Relaxed structures from a DFT study of CH3CH(CH3)NCHCHNC(CH2)CH3 adsorbed on Ni/Si-terminated NiSi(111)

They can include metastable forms and reference structures, such as a clean host or a free molecule. Learned potentials proposed many of the starting structures, and made any amorphous part.

A slab (C8H14N2Ni56Si64), relaxed in rev-vdW-DF2 with the first 68 atoms held:
144
Lattice="12.7812 0 0 -2.3901 12.0786 0 0 0 25" pbc="T T F"
Si 12.391 1.375 6
Si 5.402 4.395 6
Si 11.195 7.415 6
Si 4.207 10.434 6
Ni 7.761 0.351 6.214
Ni 0.773 3.371 6.214
Ni 6.566 6.391 6.214
Ni -0.422 9.41 6.214
Si 2.795 2.331 6.349
Si 8.588 5.351 6.349
Si 1.6 8.37 6.349
Si 7.393 11.39 6.349
Si 8.068 2.721 6.425
Si 1.08 5.741 6.425
Si 6.873 8.76 6.425
Si -0.115 11.78 6.425
Ni 10.09 1.681 6.56
Ni 3.102 4.701 6.56
Ni 8.895 7.721 6.56
Ni 1.907 10.74 6.56
Si 5.46 0.657 6.774
Si 11.253 3.677 6.774
Si 4.265 6.697 6.774
Si 10.058 9.716 6.774
Ni 4.741 2.824 7.511
Ni 10.534 5.844 7.511
Ni 3.546 8.863 7.511
Ni 9.339 11.883 7.511
Ni 1.213 1.257 7.78
Ni 7.007 4.277 7.78
Ni 0.018 7.296 7.78
Ni 5.811 10.316 7.78
Si 7.483 0.404 8.517
Si 0.494 3.424 8.517
Si 6.288 6.443 8.517
Si -0.701 9.463 8.517
Ni 8.646 2.4 8.731
Ni 1.658 5.42 8.731
Ni 7.451 8.439 8.731
Ni 0.463 11.459 8.731
Si 10.668 1.36 8.866
Si 3.16 1.75 8.942
Si 3.68 4.379 8.866
Si 8.953 4.77 8.942
Si 9.473 7.399 8.866
Si 1.965 7.789 8.942
Si 2.485 10.419 8.866
Si 7.758 10.809 8.942
Ni 5.182 0.71 9.077
Ni 10.975 3.73 9.077
Ni 3.987 6.749 9.077
Ni 9.78 9.769 9.077
Si 6.345 2.706 9.291
Si -0.643 5.725 9.291
Si 5.15 8.745 9.291
Si -1.838 11.765 9.291
Ni -0.167 1.853 10.028
Ni 5.627 4.873 10.028
Ni -1.362 7.892 10.028
Ni 4.432 10.912 10.028
Ni 9.087 0.286 10.296
Ni 2.099 3.305 10.296
Ni 7.892 6.325 10.296
Ni 0.903 9.345 10.296
Si 8.368 2.453 11.033
Si 1.38 5.472 11.033
Si 7.173 8.492 11.033
Si 0.185 11.512 11.033
Ni 3.748 1.441 11.248
Ni 9.516 4.451 11.223
Ni 2.535 7.454 11.224
Ni 8.318 10.506 11.283
Si 5.768 0.371 11.426
Si 11.033 0.779 11.403
Si 11.521 3.407 11.387
Si 4.552 6.399 11.419
Si 10.323 9.406 11.425
Si 4.041 3.802 11.484
Si 9.831 6.793 11.498
Si 2.833 9.832 11.49
Ni 6.058 2.748 11.589
Ni -0.916 5.752 11.581
Ni 4.85 8.773 11.563
Ni -2.116 11.78 11.569
Si 1.476 1.692 11.721
Si 7.239 4.75 11.802
Si 0.251 7.768 11.768
Si 6.017 10.781 11.789
Ni -0.5 9.931 12.514
Ni 7.685 0.911 12.627
Ni 0.65 3.873 12.568
Ni 6.483 6.941 12.575
Ni 9.954 2.314 12.794
Ni 2.914 5.353 12.848
Ni 1.753 11.401 12.848
Ni 8.74 8.343 12.864
Ni 11.518 0.352 13.589
Si 9.21 4.335 13.645
Si 2.214 7.427 13.617
Si 3.435 1.393 13.658
Ni 4.469 3.497 13.731
Ni 10.393 6.428 13.717
Ni 3.324 9.534 13.723
Si 7.941 10.396 13.668
Ni 1.085 1.446 13.865
Si 11.908 2.61 13.928
Si 5.281 8.444 13.923
Si 6.437 2.409 13.961
Ni 6.828 4.667 13.989
Si -0.252 5.495 13.995
Si 4.866 5.861 13.993
Ni -0.12 7.738 13.951
Si 10.684 8.828 14.043
Ni 5.646 10.735 13.989
Si -1.775 11.279 13.96
Si 3.68 11.914 14.001
Si 2.213 3.544 14.236
Si 8.154 6.518 14.227
Si 1.101 9.625 14.245
Si 9.373 0.661 14.272
N 11.792 3.383 15.533
C -0.033 4.531 15.729
C 1.418 4.025 15.921
N 9.357 1.096 15.991
H 5.976 11.362 16.205
H 2.032 4.836 16.351
C 10.801 3.17 16.463
C 9.799 2.235 16.635
H 1.43 3.183 16.634
H 6.764 1.098 16.843
H 11.349 5.875 16.754
H 0.274 6.34 16.831
C 8.697 0.096 16.889
C -0.411 5.479 16.865
H 10.804 3.89 17.279
H 8.178 11.159 17.314
C 7.441 0.63 17.574
H 9.258 2.421 17.567
H -0.305 5.004 17.855
C 7.32 11.576 17.862
H 4.516 11.874 18.051
H 7.67 1.366 18.359
H 6.853 10.772 18.448
H 10.086 0.26 18.561

A slab (C8H14N2Ni56Si64), relaxed in rev-vdW-DF2 with the first 68 atoms held:
144
Lattice="12.7812 0 0 -2.3901 12.0786 0 0 0 25" pbc="T T F"
Si 12.391 1.375 6
Si 5.402 4.395 6
Si 11.195 7.415 6
Si 4.207 10.434 6
Ni 7.761 0.351 6.214
Ni 0.773 3.371 6.214
Ni 6.566 6.391 6.214
Ni -0.422 9.41 6.214
Si 2.795 2.331 6.349
Si 8.588 5.351 6.349
Si 1.6 8.37 6.349
Si 7.393 11.39 6.349
Si 8.068 2.721 6.425
Si 1.08 5.741 6.425
Si 6.873 8.76 6.425
Si -0.115 11.78 6.425
Ni 10.09 1.681 6.56
Ni 3.102 4.701 6.56
Ni 8.895 7.721 6.56
Ni 1.907 10.74 6.56
Si 5.46 0.657 6.774
Si 11.253 3.677 6.774
Si 4.265 6.697 6.774
Si 10.058 9.716 6.774
Ni 4.741 2.824 7.511
Ni 10.534 5.844 7.511
Ni 3.546 8.863 7.511
Ni 9.339 11.883 7.511
Ni 1.213 1.257 7.78
Ni 7.007 4.277 7.78
Ni 0.018 7.296 7.78
Ni 5.811 10.316 7.78
Si 7.483 0.404 8.517
Si 0.494 3.424 8.517
Si 6.288 6.443 8.517
Si -0.701 9.463 8.517
Ni 8.646 2.4 8.731
Ni 1.658 5.42 8.731
Ni 7.451 8.439 8.731
Ni 0.463 11.459 8.731
Si 10.668 1.36 8.866
Si 3.16 1.75 8.942
Si 3.68 4.379 8.866
Si 8.953 4.77 8.942
Si 9.473 7.399 8.866
Si 1.965 7.789 8.942
Si 2.485 10.419 8.866
Si 7.758 10.809 8.942
Ni 5.182 0.71 9.077
Ni 10.975 3.73 9.077
Ni 3.987 6.749 9.077
Ni 9.78 9.769 9.077
Si 6.345 2.706 9.291
Si -0.643 5.725 9.291
Si 5.15 8.745 9.291
Si -1.838 11.765 9.291
Ni -0.167 1.853 10.028
Ni 5.627 4.873 10.028
Ni -1.362 7.892 10.028
Ni 4.432 10.912 10.028
Ni 9.087 0.286 10.296
Ni 2.099 3.305 10.296
Ni 7.892 6.325 10.296
Ni 0.903 9.345 10.296
Si 8.368 2.453 11.033
Si 1.38 5.472 11.033
Si 7.173 8.492 11.033
Si 0.185 11.512 11.033
Ni 2.534 7.452 11.229
Ni 3.743 1.435 11.25
Ni 9.486 4.487 11.286
Ni 8.325 10.494 11.282
Si 5.76 0.359 11.424
Si 11.045 0.757 11.395
Si 11.49 3.408 11.405
Si 4.552 6.393 11.433
Si 10.334 9.403 11.435
Si 4.023 3.806 11.484
Si 9.857 6.802 11.465
Si 2.837 9.828 11.494
Ni 6.032 2.727 11.591
Ni -0.913 5.736 11.582
Ni 4.859 8.76 11.573
Ni -2.11 11.772 11.569
Si 1.472 1.688 11.716
Si 7.197 4.718 11.743
Si 0.242 7.779 11.776
Si 6.03 10.767 11.793
Ni -0.488 9.949 12.533
Ni 7.69 0.885 12.572
Ni 0.647 3.871 12.554
Ni 6.506 6.891 12.604
Ni 9.935 2.27 12.751
Ni 8.757 8.331 12.846
Ni 2.883 5.349 12.871
Ni 1.785 11.417 12.86
Ni 11.495 0.341 13.596
Ni 10.541 6.573 13.646
Si 2.238 7.457 13.613
Si 3.34 1.345 13.652
Ni 4.387 3.449 13.725
Ni 3.369 9.533 13.723
Si 7.961 10.375 13.681
Ni 1.024 1.456 13.852
Si 11.881 2.615 13.912
Ni 6.686 4.563 13.926
Si -0.079 5.597 13.933
Si 8.37 6.131 13.874
Si 5.335 8.43 13.927
Si 6.303 2.3 13.967
Si 4.823 5.859 14.02
Ni -0.064 7.827 13.975
Ni 5.672 10.722 14.001
Si -1.779 11.302 13.964
Si 8.715 3.567 14.11
Si 10.686 8.857 14.072
Si 3.732 11.899 14.052
Si 2.165 3.509 14.248
Si 9.339 0.62 14.267
Si 1.152 9.688 14.258
N 11.689 3.592 15.494
C -0.033 4.639 15.699
N 9.331 1.436 15.823
C 9.332 2.882 15.943
C 1.355 3.996 15.923
C 10.55 3.66 16.163
H 2.01 4.744 16.402
H 1.284 3.133 16.608
H 11.505 6.184 16.649
H 8.574 3.218 16.668
H 6.884 11.678 16.747
C -0.35 5.616 16.825
H 10.446 4.479 16.878
H 0.462 6.354 16.874
H 7.048 0.642 17.086
C 9.224 0.656 17.075
H 11.361 0.76 17.467
C 7.878 0.85 17.777
H -0.408 5.105 17.803
C 10.411 0.923 17.999
H 7.762 1.875 18.164
H 10.396 1.958 18.377
H 7.796 0.165 18.634
H 10.377 0.252 18.87

A slab (C8H14N2Ni56Si64), relaxed in rev-vdW-DF2 with the first 68 atoms held:
144
Lattice="12.7812 0 0 -2.3901 12.0786 0 0 0 25" pbc="T T F"
Si 12.391 1.375 6
Si 5.402 4.395 6
Si 11.195 7.415 6
Si 4.207 10.434 6
Ni 7.761 0.351 6.214
Ni 0.773 3.371 6.214
Ni 6.566 6.391 6.214
Ni -0.422 9.41 6.214
Si 2.795 2.331 6.349
Si 8.588 5.351 6.349
Si 1.6 8.37 6.349
Si 7.393 11.39 6.349
Si 8.068 2.721 6.425
Si 1.08 5.741 6.425
Si 6.873 8.76 6.425
Si -0.115 11.78 6.425
Ni 10.09 1.681 6.56
Ni 3.102 4.701 6.56
Ni 8.895 7.721 6.56
Ni 1.907 10.74 6.56
Si 5.46 0.657 6.774
Si 11.253 3.677 6.774
Si 4.265 6.697 6.774
Si 10.058 9.716 6.774
Ni 4.741 2.824 7.511
Ni 10.534 5.844 7.511
Ni 3.546 8.863 7.511
Ni 9.339 11.883 7.511
Ni 1.213 1.257 7.78
Ni 7.007 4.277 7.78
Ni 0.018 7.296 7.78
Ni 5.811 10.316 7.78
Si 7.483 0.404 8.517
Si 0.494 3.424 8.517
Si 6.288 6.443 8.517
Si -0.701 9.463 8.517
Ni 8.646 2.4 8.731
Ni 1.658 5.42 8.731
Ni 7.451 8.439 8.731
Ni 0.463 11.459 8.731
Si 10.668 1.36 8.866
Si 3.16 1.75 8.942
Si 3.68 4.379 8.866
Si 8.953 4.77 8.942
Si 9.473 7.399 8.866
Si 1.965 7.789 8.942
Si 2.485 10.419 8.866
Si 7.758 10.809 8.942
Ni 5.182 0.71 9.077
Ni 10.975 3.73 9.077
Ni 3.987 6.749 9.077
Ni 9.78 9.769 9.077
Si 6.345 2.706 9.291
Si -0.643 5.725 9.291
Si 5.15 8.745 9.291
Si -1.838 11.765 9.291
Ni -0.167 1.853 10.028
Ni 5.627 4.873 10.028
Ni -1.362 7.892 10.028
Ni 4.432 10.912 10.028
Ni 9.087 0.286 10.296
Ni 2.099 3.305 10.296
Ni 7.892 6.325 10.296
Ni 0.903 9.345 10.296
Si 8.368 2.453 11.033
Si 1.38 5.472 11.033
Si 7.173 8.492 11.033
Si 0.185 11.512 11.033
Ni 9.541 4.46 11.248
Ni 2.528 7.47 11.223
Ni 8.328 10.473 11.224
Ni 3.72 1.447 11.283
Si 5.725 0.347 11.425
Si 11.561 3.391 11.425
Si 4.044 3.799 11.403
Si 4.533 6.427 11.387
Si 10.346 9.419 11.419
Si 11.017 0.773 11.49
Si 9.834 6.822 11.484
Si 2.843 9.813 11.499
Ni 6.067 2.722 11.569
Ni -0.93 5.767 11.589
Ni 4.878 8.772 11.581
Ni -2.138 11.793 11.563
Si 7.269 4.712 11.722
Si 1.419 1.722 11.789
Si 0.25 7.77 11.803
Si 6.045 10.787 11.768
Ni 7.683 0.872 12.514
Ni 0.697 3.931 12.627
Ni 6.443 6.893 12.569
Ni -0.505 9.961 12.575
Ni 9.936 2.342 12.848
Ni 2.966 5.335 12.795
Ni 8.708 8.372 12.848
Ni 1.752 11.363 12.864
Ni 4.53 3.373 13.589
Si 2.222 7.356 13.645
Si 8.008 10.447 13.617
Ni 11.507 0.475 13.723
Si 3.343 1.338 13.668
Si 9.228 4.414 13.658
Ni 10.262 6.518 13.731
Ni 3.405 9.449 13.717
Ni 6.879 4.466 13.865
Si 4.92 5.63 13.927
Si -1.707 11.464 13.923
Ni 1.048 1.677 13.989
Si 6.409 2.221 13.96
Si 11.863 2.855 14
Si -0.551 5.43 13.96
Ni -0.159 7.687 13.99
Si 5.541 8.515 13.995
Si 10.659 8.881 13.993
Ni 5.673 10.758 13.951
Si 3.696 11.848 14.043
Si 9.285 0.566 14.245
Si 8.006 6.565 14.236
Si 1.167 9.539 14.228
Si 2.385 3.681 14.271
N 4.805 6.402 15.533
C 5.76 7.551 15.729
C 7.212 7.047 15.921
N 2.367 4.115 15.991
H 1.364 2.31 16.199
H 7.825 7.859 16.35
C 3.818 6.185 16.467
C 2.816 5.25 16.639
H 7.225 6.205 16.636
H -0.225 4.135 16.843
H 4.359 8.892 16.755
H 6.063 9.362 16.829
C 1.7 3.117 16.886
C 5.381 8.499 16.865
H 3.563 2.084 17.307
H 3.826 6.901 17.286
C 0.448 3.658 17.572
H 2.28 5.433 17.574
C 2.709 2.508 17.856
H 5.49 8.025 17.856
H -0.094 2.826 18.045
H 2.235 1.706 18.441
H 0.682 4.389 18.361
H 3.093 3.265 18.557
